Relaxed structures: I4/m Hf5Te4(110) on Im-3m W(110)

3 cells of Hf5Te4(110) on 12 of W(110), with [1-1-3] along [2-21]; the film is strained by +2.6% and −3.3% in the plane and +0.6% along its normal. The learned potential PET-MAD placed the film on the substrate, for up to three pairs of terminations. DFT then relaxed up to 6 Å on each side of the interface, with the rest of the substrate held and the rest of the film rigid, and the same atoms of each slab alone.

The interface (30 Hf, 24 Te and 72 W atoms), relaxed in r2SCAN+rVV10:
126
Lattice="-5.4713 7.7376 0 -5.4713 -7.7376 0 0 0 40.32" pbc="T T F"
W -4.559 -6.445 7.15
W -8.206 -3.866 7.15
W -5.47 -3.866 7.15
W -2.735 -3.866 7.15
W -9.118 -1.287 7.15
W -6.382 -1.287 7.15
W -3.647 -1.287 7.15
W -0.911 -1.287 7.15
W -7.294 1.292 7.15
W -4.559 1.292 7.15
W -1.823 1.292 7.15
W -5.47 3.872 7.15
W -5.47 -7.736 9.301
W -6.382 -5.157 9.301
W -3.646 -5.157 9.301
W -7.294 -2.578 9.301
W -4.558 -2.578 9.301
W -1.823 -2.578 9.301
W -8.206 0.001 9.301
W -5.47 0.001 9.301
W -2.734 0.001 9.301
W -6.382 2.581 9.301
W -3.646 2.581 9.301
W -4.558 5.16 9.301
W -4.559 -6.448 11.529
W -5.471 -3.869 11.529
W -2.736 -3.869 11.529
W -9.119 -1.29 11.529
W -6.383 -1.29 11.529
W -3.648 -1.29 11.529
W -0.912 -1.29 11.529
W -7.295 1.29 11.529
W -4.559 1.29 11.529
W -1.824 1.29 11.529
W -5.471 3.869 11.529
W -2.736 3.869 11.529
W -6.387 -5.157 13.761
W -3.649 -5.158 13.767
W -7.295 -2.57 13.757
W -4.556 -2.574 13.769
W -1.828 -2.582 13.768
W -8.209 0.007 13.764
W -5.477 0.002 13.774
W -2.739 -0.003 13.77
W -0.002 0 13.76
W -6.384 2.573 13.77
W -3.653 2.572 13.759
W -4.567 5.16 13.761
W -4.573 -6.45 15.991
W -5.468 -3.853 15.974
W -8.206 -3.848 15.953
W -9.126 -1.288 15.987
W -6.393 -1.266 16.011
W -3.661 -1.284 16.028
W -0.928 -1.298 16.007
W -7.309 1.281 16.025
W -4.561 1.276 16.021
W -1.839 1.281 15.987
W -8.205 3.868 16.002
W -5.463 3.871 15.983
W -6.362 -5.147 18.12
W -7.311 -2.567 18.113
W -3.611 2.618 18.127
W -4.554 -2.562 18.155
W -1.817 -2.56 18.156
W -0.061 -0.018 18.172
W -9.124 2.559 18.212
W -6.346 2.562 18.197
W -4.572 5.175 18.152
W -8.282 -0.015 18.263
W -5.504 -0.01 18.344
W -2.76 0.012 18.311
Te -7.607 -4.097 20.5
Hf -5.63 -6.235 20.638
Hf -7.547 1.544 20.641
Hf -4.183 1.525 20.623
Te -5.855 3.966 20.556
Te -3.94 -3.863 20.652
Te -9.365 -0.699 21.061
Te -2.187 -0.521 21.193
Te -5.81 -0.699 21.254
Hf -3.977 4.576 22.642
Hf -5.841 -3.217 22.692
Hf -7.606 4.644 22.693
Hf -9.396 1.998 23.123
Hf -5.833 2.03 23.116
Hf -2.178 2.003 23.083
Hf -5.762 7.224 23.441
Hf -7.638 -0.563 23.493
Hf -3.987 -0.527 23.489
Te -7.642 -3.14 24.909
Te -3.985 -3.124 24.894
Te -5.784 4.629 24.899
Hf -5.802 -5.286 25.54
Hf -7.626 2.452 25.54
Hf -3.979 2.451 25.54
Te -9.45 0.2 25.628
Te -5.802 0.2 25.628
Te -2.155 0.2 25.628
Te -5.803 -3.945 28.112
Te -7.626 3.793 28.112
Te -3.979 3.793 28.112
Hf -9.45 1.542 28.201
Hf -5.803 1.542 28.201
Hf -2.155 1.542 28.201
Te -7.626 -0.602 28.885
Te -3.978 -0.602 28.885
Te -5.802 7.135 28.885
Hf -7.627 -3.202 30.239
Hf -3.979 -3.202 30.239
Hf -5.803 4.535 30.239
Hf -5.805 -5.75 30.597
Hf -7.629 1.988 30.597
Hf -3.982 1.988 30.597
Hf -9.45 -0.554 31.138
Hf -5.803 -0.554 31.138
Hf -2.155 -0.554 31.138
Te -5.803 -3.092 32.525
Te -7.627 4.645 32.525
Te -3.98 4.645 32.525
Hf -3.983 -5.271 32.809
Hf -5.807 2.466 32.809
Hf -2.159 2.466 32.809
Te -7.628 0.289 33.233
Te -3.98 0.289 33.233
Te -0.333 0.289 33.233

The strained slab of I4/m Hf5Te4(110) alone (30 Hf and 24 Te atoms), relaxed in r2SCAN+rVV10:
54
Lattice="-5.4713 7.7376 0 -5.4713 -7.7376 0 0 0 25.92" pbc="T T F"
Te -7.653 -3.981 6.602
Te -4.006 -3.981 6.602
Te -5.829 3.756 6.602
Hf -5.83 -6.161 7.014
Hf -7.653 1.577 7.014
Hf -4.006 1.577 7.014
Te -9.477 -0.596 7.347
Te -5.83 -0.596 7.347
Te -2.182 -0.596 7.347
Hf -5.83 -3.138 8.704
Hf -7.653 4.599 8.704
Hf -4.006 4.599 8.704
Hf -9.477 2.028 9.232
Hf -5.83 2.028 9.232
Hf -2.182 2.028 9.232
Hf -7.654 -0.542 9.614
Hf -4.006 -0.542 9.614
Hf -5.83 7.196 9.614
Te -7.653 -3.126 10.942
Te -4.006 -3.126 10.942
Te -5.83 4.611 10.942
Hf -5.83 -5.27 11.636
Hf -7.653 2.467 11.636
Hf -4.006 2.467 11.636
Te -9.477 0.216 11.724
Te -5.83 0.216 11.724
Te -2.182 0.216 11.724
Te -5.83 -3.929 14.208
Te -7.654 3.809 14.208
Te -4.006 3.809 14.208
Hf -9.478 1.558 14.296
Hf -5.83 1.558 14.296
Hf -2.183 1.558 14.296
Te -7.653 -0.587 14.981
Te -4.005 -0.587 14.981
Te -5.829 7.151 14.981
Hf -7.654 -3.186 16.334
Hf -4.007 -3.186 16.334
Hf -5.83 4.551 16.334
Hf -5.833 -5.734 16.693
Hf -7.656 2.003 16.693
Hf -4.009 2.003 16.693
Hf -9.477 -0.538 17.234
Hf -5.83 -0.538 17.234
Hf -2.182 -0.538 17.234
Te -5.831 -3.076 18.62
Te -2.183 -3.076 18.62
Te -4.007 4.661 18.62
Hf -4.01 -5.255 18.905
Hf -5.834 2.482 18.905
Hf -2.187 2.482 18.905
Te -7.655 0.305 19.329
Te -4.008 0.305 19.329
Te -0.36 0.305 19.329
